Relaxed surfaces of LaI4 (P-1)

Miller indices refer to the conventional cell with roughly a = 8.0 Å, b = 8.4 Å, c = 8.5 Å, alpha = 71.7°, beta = 74.0°, gamma = 63.5°. A slab's termination, or an adsorbate's site, needn't be the most stable one. Unless it was free, the lattice is the bulk crystal's, which may come from another functional.

A (001) slab (16 I and 4 La atoms), relaxed in r2SCAN+rVV10:
20
Lattice="7.7404 0 0 3.8249 7.4221 0 0 0 27.7976" pbc="T T F"
I 4.784 5.685 7.788
I 3.229 1.483 8.233
I 7.089 2.497 8.238
I 9.7 5.692 9.349
La 0.837 0.517 10.157
La 4.698 3.45 10.184
I 7.406 5.701 11.06
I 6.185 1.462 12.105
I 2.3 2.496 12.099
I 4.595 5.717 12.576
I 3.768 0.213 15.222
I 6.063 3.433 15.699
I 9.918 4.467 15.693
I 0.958 0.228 16.738
La 3.665 2.48 17.613
La 7.526 5.412 17.64
I 6.404 0.238 18.448
I 9.015 3.432 19.56
I 5.134 4.446 19.565
I 3.579 0.245 20.009

A (11-1) slab (24 I and 6 La atoms), relaxed in r2SCAN+rVV10 with the first 10 atoms held:
30
Lattice="8.3916 0 0 -3.1642 12.6013 0 0 0 28.9339" pbc="T T F"
I 4.814 11.45 13.125
La 4.744 0.479 13.196
I 0.465 10.163 13.483
I 1.424 5.036 14.151
La 0.31 2.118 14.437
I 5.467 3.749 14.508
I 2.793 0.732 15.761
I 3.193 8.19 15.809
I 3.476 12.569 15.819
I -1.352 7.426 15.867
I -1.248 9.313 7.833
I 2.652 8.716 7.854
I 4.721 4.575 8.564
La 5.055 7.397 9.39
I 1.857 12.156 10.097
La 0.781 9.242 10.428
I -2.511 10.719 10.572
I -0.93 6.74 11.344
I 6.781 2.642 11.834
I 2.277 1.893 11.872
I 3.194 7.697 11.861
I 4.399 4.403 17.083
La 1.139 6.011 17.237
I 0.062 3.085 17.515
La 5.164 7.758 18.353
I 1.982 9.256 18.523
I -2.386 10.561 18.861
I 3.144 5.641 19.844
I -0.843 6.326 19.797
I 1.332 9.761 21.146

A (10-1) slab (24 I and 6 La atoms), relaxed in r2SCAN+rVV10 with the first 13 atoms held:
30
Lattice="8.3497 0 0 -1.77 11.2032 0 0 0 30.1577" pbc="T T F"
I 4.662 0.668 12.337
I -1.014 11.117 12.335
I 1.673 8.002 13.307
I 6.024 6.66 13.52
La 4.892 9.586 13.568
I 1.58 2.903 14.934
La 0.941 11.18 14.886
I 5.93 1.56 15.147
I 2.941 8.895 16.117
I -1.503 9.649 16.119
I 4.302 5.105 16.851
I -0.142 5.859 16.853
I 6.989 1.991 17.822
I 3.875 5.714 7.803
I -0.542 6.267 7.816
I 2.062 1.458 8.433
La 1.526 4.243 9.289
La 5.768 6.059 10.379
I 4.626 8.964 10.375
I 0.664 7.492 10.678
I 7.429 3.469 11.146
I 3.381 4.438 11.759
I 2.962 0.629 18.074
La 1.85 3.547 18.115
La 6.195 5.233 19.334
I 1.002 6.699 19.665
I 5.289 7.985 19.999
I -0.158 2.975 20.677
I 3.838 3.665 20.682
I 1.621 6.981 22.331

A (001) slab (24 I and 6 La atoms), relaxed in r2SCAN+rVV10 with the first 10 atoms held:
30
Lattice="7.7404 0 0 3.8249 7.4221 0 0 0 35.1499" pbc="T T F"
I 3.779 0.21 15.172
I 6.075 3.421 15.666
I 9.917 4.503 15.666
I 0.96 0.236 16.707
La 3.649 2.472 17.549
La 7.502 5.434 17.601
I 6.366 0.248 18.443
I 8.974 3.403 19.484
I 5.076 4.485 19.484
I 3.547 0.274 19.978
I 4.784 5.685 7.788
I 3.229 1.483 8.233
I 7.089 2.497 8.238
I 9.7 5.692 9.349
La 0.837 0.517 10.157
La 4.698 3.45 10.184
I 7.406 5.701 11.06
I 6.185 1.462 12.105
I 2.3 2.496 12.099
I 4.595 5.717 12.576
I 6.556 2.189 22.574
I 4.966 6.444 23.045
I 8.851 5.41 23.051
I 3.745 2.205 24.09
La 6.453 4.456 24.966
La 10.314 7.389 24.992
I 1.451 2.214 25.801
I 4.062 5.409 26.912
I 7.922 6.423 26.917
I 6.367 2.221 27.362
